Relaxed structures: bilayer Mg2Ga2S5

The layers stand free in vacuum.

One layer alone (2 Ga, 2 Mg and 5 S atoms), relaxed in r2SCAN+rVV10:
9
Lattice="3.689 0 0 -1.8445 3.1947 0 0 0 43.2" pbc="T T F"
S 1.844 1.065 23.186
Ga 0 2.13 24.18
S 0 2.13 26.359
Mg 1.844 1.065 27.702
S 0 0 29.212
Mg 0 2.13 30.723
S 1.844 1.065 32.065
Ga 1.844 1.065 34.245
S 0 2.13 35.238
